Relaxed surfaces of Li4Fe3GaO8 (R-3m)

Miller indices refer to the conventional cell with roughly a = 5.9 Å, c = 14.4 Å. A slab's termination, or an adsorbate's site, needn't be the most stable one. Unless it was free, the lattice is the bulk crystal's, which may come from another functional.

A (01-12) slab (18 Fe, 6 Ga, 24 Li and 48 O atoms), relaxed in r2SCAN with the first 32 atoms held:
96
Lattice="5.8937 0 0 0.0349 11.7664 0 0 0 24.6682" pbc="T T F"
O 4.359 1.477 11.228
O 4.37 4.38 11.234
O 4.377 7.36 11.228
O 4.387 10.263 11.234
O 1.601 1.483 11.334
Li 0.039 2.934 11.282
Ga 2.984 2.932 11.283
O 1.608 4.384 11.335
Li 0.048 5.874 11.284
Fe 2.995 5.874 11.283
O 1.619 7.366 11.334
Li 0.057 8.817 11.282
Ga 3.001 8.815 11.283
O 1.626 10.267 11.335
Li 0.066 11.758 11.284
Fe 3.013 11.757 11.283
O 2.913 2.93 13.285
O 2.933 5.872 13.314
O 2.931 8.813 13.285
O 2.951 11.755 13.314
Fe 1.515 1.46 13.363
Li 4.461 1.456 13.364
O 0.127 2.936 13.415
Fe 1.524 4.403 13.361
Li 4.471 4.403 13.362
O 0.128 5.871 13.441
Fe 1.533 7.343 13.363
Li 4.478 7.339 13.364
O 0.145 8.819 13.415
Fe 1.542 10.286 13.361
Li 4.488 10.286 13.362
O 0.145 11.755 13.441
O 1.353 1.437 7.054
Li 2.935 2.922 7.136
O 1.359 4.426 7.053
Li 2.916 5.87 7.131
O 1.37 7.32 7.054
Li 2.953 8.805 7.136
O 1.377 10.309 7.053
Li 2.934 11.753 7.131
O 4.582 1.438 7.177
Fe 0.138 2.934 7.211
O 4.588 4.439 7.181
Ga 0.104 5.876 7.244
O 4.6 7.322 7.177
Fe 0.156 8.817 7.211
O 4.606 10.322 7.181
Ga 0.122 11.76 7.244
Li 1.496 1.465 9.244
Fe 4.432 1.46 9.185
O 5.87 2.933 9.181
Li 1.503 4.398 9.247
Fe 4.439 4.408 9.183
O 3.058 5.882 9.248
O 5.856 5.876 9.198
Li 1.514 7.348 9.244
Fe 4.45 7.343 9.185
O 5.887 8.816 9.181
Li 1.52 10.282 9.247
Fe 4.456 10.291 9.183
O 3.076 11.765 9.248
O 5.873 11.76 9.198
O 3.046 2.932 9.273
O 3.063 8.816 9.273
O 1.44 1.437 15.393
Li 3.011 2.93 15.412
O 1.447 4.411 15.386
Li 3.022 5.872 15.396
O 1.457 7.321 15.393
Li 3.028 8.813 15.412
O 1.465 10.294 15.386
Li 3.039 11.756 15.396
O 4.551 1.439 15.456
Fe 0.08 2.929 15.464
O 4.565 4.419 15.455
Ga 0.074 5.87 15.46
O 4.569 7.322 15.456
Fe 0.098 8.812 15.464
O 4.582 10.302 15.455
Ga 0.092 11.753 15.46
Fe 4.387 1.461 17.426
Fe 4.397 4.396 17.429
O 5.889 5.866 17.418
Fe 4.404 7.344 17.426
Fe 4.415 10.279 17.429
O 5.907 11.749 17.418
Li 1.554 1.451 17.503
O 5.83 2.924 17.476
Li 1.567 4.414 17.502
Li 1.571 7.334 17.503
O 5.848 8.807 17.476
Li 1.584 10.298 17.502
O 3.118 2.932 17.557
O 3.187 5.872 17.61
O 3.136 8.815 17.557
O 3.204 11.755 17.61
